Relaxed crystal structures

Ti5Bi4 (I4/m), relaxed in r2SCAN:
{"group": "I4/m", "cell": {"a": 10.535, "c": 3.886}, "sites": [["Ti", "2a", 0, 0, 0], ["Ti", "8h", 0.3167, 0.3873, 0], ["Bi", "8h", 0.0637, 0.2818, 0]]}
